Relaxed structures: Pmmn Ag3Sn(001) on R-3c TeO3(10-11)

3 cells of Ag3Sn(001) on 4 of TeO3(10-11), with [100] along [1-210]; the film is strained by +2.5% and +1.2% in the plane and −2.1% along its normal. The learned potential PET-MAD placed the film on the substrate, for up to three pairs of terminations. DFT then relaxed up to 6 Å on each side of the interface, with the rest of the substrate held and the rest of the film rigid, and the same atoms of each slab alone.

The interface (54 Ag, 108 O, 18 Sn and 36 Te atoms), relaxed in r2SCAN+rVV10:
216
Lattice="4.883 0 0 0 18.2793 0 0 0 48" pbc="T T F"
O 0.32 8.348 7.169
O 0.32 17.488 7.169
O 1.044 1.885 7.253
O 1.044 11.025 7.253
O 4.719 7.188 7.527
O 4.719 16.328 7.527
Te 0.057 0.927 8.419
Te 0.057 10.066 8.419
Te 2.387 5.603 8.451
Te 2.387 14.743 8.451
O 3.227 0.047 8.814
O 0.836 4.578 8.764
O 3.227 9.186 8.814
O 0.836 13.717 8.764
O 4.15 2.493 9.315
O 4.15 11.633 9.315
O 1.747 7.114 9.369
O 1.747 16.254 9.369
O 3.327 4.989 9.966
O 3.327 14.129 9.966
O 0.884 0.401 10.065
O 0.884 9.541 10.065
Te 0.007 3.897 10.428
Te 0.007 13.036 10.428
Te 2.482 8.538 10.49
Te 2.482 17.678 10.49
O 1.593 2.907 10.828
O 4.045 7.499 10.834
O 1.593 12.047 10.828
O 4.045 16.639 10.834
O 3.231 0.86 11.446
O 0.738 5.399 11.383
O 3.231 10 11.446
O 0.738 14.539 11.383
O 4.038 3.315 12.026
O 1.602 7.869 12.046
O 4.038 12.454 12.026
O 1.602 17.008 12.046
Te 2.45 2.299 12.479
Te 0.011 6.849 12.47
Te 2.45 11.438 12.479
Te 0.011 15.989 12.47
O 0.878 1.294 12.866
O 3.315 5.853 12.869
O 0.878 10.433 12.866
O 3.315 14.993 12.869
O 1.755 3.758 13.48
O 4.196 8.328 13.48
O 1.755 12.897 13.48
O 4.196 17.467 13.48
O 3.319 1.656 14.045
O 0.877 6.226 14.045
O 3.319 10.796 14.045
O 0.877 15.366 14.045
Te 0 0.656 14.485
Te 2.442 5.226 14.485
Te 0 9.796 14.485
Te 2.442 14.366 14.485
O 4.005 4.227 14.925
O 1.564 8.796 14.925
O 4.005 13.366 14.925
O 1.564 17.936 14.925
O 0.686 2.125 15.491
O 3.128 6.695 15.491
O 0.686 11.265 15.491
O 3.128 15.835 15.491
O 4.005 0.024 16.056
O 1.564 4.593 16.056
O 4.005 9.163 16.056
O 1.564 13.733 16.056
Te 0 3.594 16.497
Te 2.442 8.164 16.497
Te 0 12.733 16.497
Te 2.442 17.303 16.497
O 3.319 2.594 16.937
O 0.877 7.164 16.937
O 3.319 11.733 16.937
O 0.877 16.303 16.937
O 1.755 0.492 17.502
O 4.196 5.062 17.502
O 1.755 9.632 17.502
O 4.196 14.202 17.502
O 0.877 2.961 18.068
O 3.319 7.53 18.068
O 0.877 12.1 18.068
O 3.319 16.67 18.068
Te 2.442 1.961 18.508
Te 0 6.531 18.508
Te 2.442 11.101 18.508
Te 0 15.67 18.508
O 4.005 0.961 18.948
O 1.564 5.531 18.948
O 4.005 10.101 18.948
O 1.564 14.671 18.948
O 3.128 3.429 19.514
O 0.686 7.999 19.514
O 3.128 12.569 19.514
O 0.686 17.139 19.514
O 1.548 1.346 20.098
O 4.015 5.901 20.095
O 1.546 10.486 20.093
O 3.987 15.045 20.093
Te 4.868 0.333 20.548
Te 2.464 4.89 20.537
Te 4.871 9.466 20.513
Te 2.437 14.026 20.532
O 3.261 8.507 20.9
O 3.26 17.655 20.927
O 0.917 3.865 21.011
O 0.837 13.069 20.97
O 1.686 6.358 21.511
O 4.147 10.909 21.539
O 1.68 15.46 21.552
O 4.226 1.783 21.666
O 3.344 4.242 22.124
O 0.841 8.824 22.127
O 3.31 13.36 22.145
O 0.845 17.945 22.128
Te 2.434 7.822 22.471
Te 0.016 12.35 22.539
Te 2.432 16.937 22.506
Te 0.079 3.291 22.618
O 3.974 6.787 22.765
O 3.995 15.874 22.769
O 1.578 11.384 22.897
O 1.591 2.237 23.203
O 0.712 4.867 23.59
O 3.14 9.228 23.573
O 3.055 18.214 23.703
O 0.627 13.738 23.758
O 1.612 7.248 24.2
O 4.065 11.65 24.19
O 1.507 16.218 24.181
O 4.079 2.909 24.265
Te 4.803 6.344 24.522
Te 4.741 15.329 24.496
Te 2.471 10.71 24.598
Te 2.359 1.511 24.859
O 0.711 0.888 25.641
O 1.967 3.25 25.814
Sn 0.012 3.033 26.182
O 0.11 5.194 26.2
O 3.381 9.704 26.17
O 0.559 14.88 26.465
O 3.011 12.931 26.557
Sn 2.218 8.309 27.264
Sn 2.354 14.635 27.302
Ag 1.959 17.805 27.306
Ag 2.132 5.184 27.398
Ag 2.182 11.275 27.739
Ag 4.426 16.323 28.064
Ag 4.402 0.892 28.208
Ag 4.42 6.715 28.154
Ag 4.756 9.685 28.199
Ag 4.693 12.757 28.167
Ag 4.18 3.66 28.617
Ag 2.021 16.06 29.748
Ag 2.022 0.785 29.836
Ag 2.002 6.663 29.838
Ag 1.813 3.712 29.946
Ag 2.077 13.036 29.915
Ag 2.175 9.711 29.951
Sn 4.534 11.386 30.627
Ag 4.508 14.489 30.597
Sn 4.504 17.467 30.624
Ag 4.542 8.26 30.671
Ag 4.463 2.11 30.846
Sn 4.436 5.32 30.76
Sn 2.059 2.227 32.448
Ag 2.059 5.274 32.449
Sn 2.059 8.32 32.448
Ag 2.059 11.367 32.449
Sn 2.059 14.413 32.448
Ag 2.059 17.46 32.449
Ag 4.502 0.712 33.274
Ag 4.499 3.743 33.271
Ag 4.502 6.805 33.274
Ag 4.499 9.836 33.271
Ag 4.502 12.898 33.274
Ag 4.499 15.929 33.271
Ag 2.059 0.696 34.943
Ag 2.059 3.758 34.943
Ag 2.059 6.789 34.943
Ag 2.059 9.851 34.943
Ag 2.059 12.882 34.943
Ag 2.059 15.944 34.943
Ag 4.501 2.227 35.766
Sn 4.501 5.274 35.767
Ag 4.501 8.32 35.766
Sn 4.501 11.367 35.767
Ag 4.501 14.414 35.766
Sn 4.501 17.46 35.767
Sn 2.058 2.228 37.509
Ag 2.056 5.274 37.529
Sn 2.058 8.321 37.509
Ag 2.056 11.367 37.529
Sn 2.058 14.414 37.509
Ag 2.056 17.46 37.529
Ag 4.502 0.666 38.297
Ag 4.497 3.787 38.297
Ag 4.502 6.759 38.297
Ag 4.497 9.88 38.297
Ag 4.502 12.852 38.297
Ag 4.497 15.973 38.297
Ag 2.06 0.663 40.05
Ag 2.062 3.791 40.048
Ag 2.06 6.756 40.05
Ag 2.062 9.884 40.048
Ag 2.06 12.849 40.05
Ag 2.062 15.977 40.048
Ag 4.502 2.227 40.647
Ag 4.502 8.32 40.647
Ag 4.502 14.413 40.647
Sn 4.501 5.276 40.884
Sn 4.501 11.369 40.884
Sn 4.501 17.462 40.884

The strained slab of Pmmn Ag3Sn(001) alone (54 Ag and 18 Sn atoms), relaxed in r2SCAN+rVV10:
72
Lattice="4.883 0 0 0 18.2793 0 0 0 26.88" pbc="T T F"
Sn 2.077 2.212 6.72
Sn 2.078 8.304 6.72
Sn 2.077 14.398 6.72
Ag 2.078 5.258 6.931
Ag 2.076 11.35 6.933
Ag 2.076 17.444 6.933
Ag 4.518 0.749 7.5
Ag 4.518 3.676 7.5
Ag 4.519 6.838 7.5
Ag 4.519 9.766 7.501
Ag 4.518 12.935 7.501
Ag 4.518 15.861 7.502
Ag 2.075 0.733 9.26
Ag 2.075 3.693 9.26
Ag 2.075 6.824 9.26
Ag 2.076 9.785 9.26
Ag 2.077 12.918 9.26
Ag 2.077 15.879 9.26
Ag 4.516 2.212 10.034
Sn 4.516 5.259 9.974
Ag 4.516 8.304 10.034
Sn 4.517 11.351 9.973
Ag 4.518 14.397 10.035
Sn 4.517 17.446 9.973
Sn 2.074 2.213 11.778
Ag 2.074 5.26 11.78
Sn 2.074 8.306 11.778
Ag 2.074 11.353 11.78
Sn 2.074 14.399 11.778
Ag 2.074 17.446 11.78
Ag 4.517 0.697 12.604
Ag 4.514 3.728 12.601
Ag 4.517 6.791 12.604
Ag 4.514 9.821 12.601
Ag 4.517 12.884 12.604
Ag 4.514 15.914 12.601
Ag 2.073 0.682 14.273
Ag 2.074 3.744 14.274
Ag 2.073 6.775 14.273
Ag 2.074 9.837 14.274
Ag 2.073 12.868 14.273
Ag 2.074 15.93 14.274
Ag 4.515 2.213 15.096
Sn 4.515 5.259 15.097
Ag 4.515 8.306 15.096
Sn 4.515 11.352 15.097
Ag 4.515 14.399 15.096
Sn 4.515 17.446 15.097
Sn 2.072 2.213 16.839
Sn 2.072 8.306 16.839
Sn 2.072 14.399 16.839
Ag 2.07 5.259 16.86
Ag 2.07 11.352 16.86
Ag 2.07 17.445 16.86
Ag 4.516 0.652 17.627
Ag 4.512 3.773 17.627
Ag 4.516 6.745 17.627
Ag 4.512 9.866 17.627
Ag 4.516 12.838 17.627
Ag 4.512 15.959 17.627
Ag 2.075 0.648 19.38
Ag 2.076 3.777 19.378
Ag 2.075 6.742 19.38
Ag 2.076 9.87 19.378
Ag 2.075 12.835 19.38
Ag 2.076 15.963 19.378
Ag 4.517 2.212 19.977
Ag 4.517 8.306 19.977
Ag 4.517 14.399 19.977
Sn 4.515 5.262 20.214
Sn 4.515 11.355 20.214
Sn 4.515 17.448 20.214
